Relaxed structures: Pca21 HfO2(110) on P21/m HfS3(001)

1 cell of HfO2(110) on 2 of HfS3(001), with [001] along [100]; the film is strained by +1.2% and −0.8% in the plane and +0.1% along its normal. The learned potential PET-MAD placed the film on the substrate, for up to three pairs of terminations. DFT then relaxed up to 6 Å on each side of the interface, with the rest of the substrate held and the rest of the film rigid, and the same atoms of each slab alone.

The strained slab of Pca21 HfO2(110) alone (20 Hf and 40 O atoms), relaxed in r2SCAN+rVV10:
60
Lattice="0 5.0957 0 -7.1818 0 0 0 0 30.24" pbc="T T F"
O -3.246 0.363 6.833
O -6.134 3.196 6.791
O -6.033 0.742 6.972
Hf -0.524 1.993 7.232
Hf -4.385 1.914 7.274
O -2.403 2.868 7.322
O -0.913 0.202 8.153
Hf -6.164 4.529 8.539
Hf -2.737 4.551 8.574
O -4.492 3.26 8.893
O -4.435 0.736 9.003
O -0.125 2.735 8.989
O -6.722 0.143 10.417
O -2.371 3.251 10.366
O -2.279 0.704 10.511
Hf -4.054 1.996 10.677
Hf -0.626 1.957 10.82
O -5.866 2.696 11.271
O -4.38 0.155 11.747
Hf -2.453 4.527 12.221
Hf -6.168 4.526 12.352
O -0.792 3.248 12.492
O -0.68 0.707 12.602
O -3.515 2.7 12.569
O -3 0.141 14.047
O -5.829 3.258 14.014
O -5.715 0.706 14.125
Hf -0.332 1.975 14.265
Hf -4.043 1.977 14.392
O -2.124 2.699 14.89
O -0.647 0.158 15.348
Hf -5.899 4.527 15.843
Hf -2.432 4.526 15.974
O -4.237 3.248 16.113
O -4.125 0.707 16.224
O -6.96 2.7 16.191
O -2.092 3.258 17.636
O -6.445 0.141 17.669
O -1.978 0.706 17.747
Hf -3.777 1.975 17.887
Hf -0.306 1.977 18.014
O -5.569 2.699 18.512
O -4.088 0.157 18.977
Hf -2.142 4.502 19.417
Hf -5.903 4.543 19.565
O -0.489 3.249 19.732
O -3.231 2.698 19.827
O -0.4 0.702 19.873
O -5.512 3.291 21.243
O -2.647 0.2 21.252
O -5.469 0.716 21.353
Hf -3.793 1.988 21.705
Hf -0.032 2.004 21.677
O -1.86 2.753 22.092
O -0.369 0.324 22.949
Hf -5.571 4.469 22.968
Hf -2.259 4.553 23.007
O -3.917 3.296 23.282
O -6.705 2.913 23.413
O -3.838 0.652 23.453

The interface (32 Hf, 40 O and 36 S atoms), relaxed in r2SCAN+rVV10:
108
Lattice="0 5.0957 0 -7.1818 0 0 0 0 57.6" pbc="T T F"
S -6.289 1.917 7.02
S -2.698 1.917 7.02
S -6.282 4.937 7.01
S -2.692 4.937 7.01
Hf -4.49 0.877 8.569
Hf -0.899 0.877 8.569
S -4.49 3.425 9.47
S -0.899 3.425 9.47
S -6.285 0.874 10.417
S -2.694 0.874 10.417
Hf -6.284 3.424 11.315
Hf -2.693 3.424 11.315
S -4.489 2.38 12.86
S -0.898 2.38 12.86
S -4.489 4.452 12.875
S -0.898 4.452 12.875
S -6.284 1.025 15.918
S -2.693 1.025 15.918
S -6.284 3.098 15.933
S -2.693 3.098 15.933
Hf -4.489 2.054 17.478
Hf -0.898 2.054 17.478
S -4.489 4.603 18.38
S -0.898 4.603 18.38
S -6.284 2.053 19.332
S -2.693 2.053 19.332
Hf -6.284 4.602 20.233
Hf -2.693 4.602 20.233
S -4.489 0.535 21.794
S -0.898 0.535 21.794
S -4.489 3.558 21.778
S -0.898 3.558 21.778
S -6.284 2.203 24.836
S -2.693 2.203 24.836
S -6.284 4.276 24.852
S -2.693 4.276 24.852
Hf -4.489 3.232 26.397
Hf -0.898 3.232 26.397
S -4.479 0.68 27.297
S -0.911 0.682 27.299
S -6.284 3.217 28.245
S -2.695 3.227 28.259
Hf -6.282 0.654 29.138
Hf -2.699 0.678 29.171
S -4.53 1.71 30.707
S -0.869 1.707 30.699
S -4.495 4.732 30.7
S -0.894 4.732 30.697
O -2.778 3.01 32.789
Hf -0.915 2.499 33.501
O -6.21 1.409 33.61
Hf -4.569 2.703 33.645
O -6.225 3.889 33.612
O -1.716 0.721 33.757
O -4.132 1.352 35.098
Hf -5.912 0.095 35.236
O -1.389 3.308 35.208
O -4.075 3.926 35.239
Hf -2.372 0.101 35.515
O -0.446 0.784 36.054
O -6.179 3.313 36.413
Hf -4.269 2.621 36.99
Hf -0.761 2.633 37.126
O -2.575 1.37 37.239
O -5.281 0.785 37.291
O -2.465 3.915 37.357
O -0.424 1.373 38.756
O -4.777 3.351 38.789
O -0.31 3.917 38.867
Hf -2.109 0.09 39.007
Hf -5.82 0.092 39.134
O -3.901 0.814 39.632
O -2.424 3.369 40.089
Hf -0.494 2.642 40.584
Hf -4.209 2.641 40.716
O -1.555 0.815 40.933
O -6.014 1.364 40.855
O -5.902 3.917 40.966
O -3.869 1.373 42.378
O -1.04 3.351 42.411
O -3.755 3.917 42.489
Hf -5.554 0.09 42.628
Hf -2.083 0.092 42.756
O -0.164 0.814 43.253
O -5.87 3.369 43.711
Hf -3.939 2.642 44.206
Hf -0.472 2.641 44.337
O -2.277 1.364 44.477
O -5 0.815 44.555
O -2.165 3.917 44.587
O -0.14 1.369 46.001
O -4.482 3.352 46.047
O -0.013 3.919 46.106
Hf -1.833 0.079 46.223
Hf -5.487 0.066 46.353
O -3.587 0.788 46.928
O -2.148 3.334 47.303
Hf -0.216 2.647 47.818
O -5.699 1.377 48.109
Hf -3.857 2.642 48.141
O -1.196 0.737 48.168
O -5.633 3.896 48.248
O -0.864 3.243 49.587
Hf -5.201 0.163 49.703
O -3.563 1.367 49.752
O -3.557 3.985 49.773
Hf -1.632 5.012 49.865
O -6.961 0.377 50.638

The strained slab of Pca21 HfO2(110) alone (20 Hf and 40 O atoms), relaxed in r2SCAN+rVV10:
60
Lattice="0 5.0957 0 -7.1818 0 0 0 0 32" pbc="T T F"
O -2.817 2.882 7.049
Hf -0.964 2.439 7.814
O -6.225 1.394 7.927
O -6.224 3.869 7.935
Hf -4.579 2.667 7.978
O -1.708 0.655 8.104
O -4.141 1.308 9.428
Hf -5.927 0.057 9.543
O -1.415 3.234 9.519
O -4.081 3.884 9.567
Hf -2.384 0.058 9.856
O -0.453 0.726 10.397
O -6.19 3.271 10.739
Hf -4.282 2.575 11.32
Hf -0.764 2.584 11.453
O -5.288 0.748 11.627
O -2.584 1.328 11.574
O -2.463 3.871 11.683
O -0.43 1.331 13.087
O -4.783 3.309 13.12
O -0.316 3.875 13.198
Hf -2.115 0.048 13.338
Hf -5.826 0.05 13.465
O -3.907 0.772 13.963
O -2.43 3.327 14.421
Hf -0.5 2.599 14.916
Hf -4.215 2.598 15.047
O -6.02 1.321 15.186
O -1.561 0.773 15.264
O -5.908 3.875 15.297
O -3.875 1.331 16.709
O -1.046 3.309 16.742
O -3.761 3.875 16.82
Hf -5.56 0.048 16.96
Hf -2.089 0.05 17.087
O -0.17 0.772 17.585
O -5.875 3.327 18.043
Hf -3.945 2.599 18.537
Hf -0.478 2.598 18.669
O -2.283 1.321 18.808
O -5.006 0.773 18.886
O -2.171 3.875 18.919
O -0.146 1.326 20.332
O -4.488 3.309 20.378
O -0.019 3.876 20.438
Hf -1.839 0.037 20.554
Hf -5.493 0.024 20.684
O -3.592 0.745 21.259
O -2.154 3.292 21.635
Hf -0.222 2.604 22.15
O -5.705 1.334 22.441
O -1.202 0.695 22.499
Hf -3.863 2.6 22.472
O -5.638 3.853 22.58
O -0.87 3.2 23.919
Hf -5.207 0.121 24.034
O -3.569 1.325 24.084
O -3.563 3.943 24.104
Hf -1.638 4.969 24.196
O -6.967 0.335 24.969
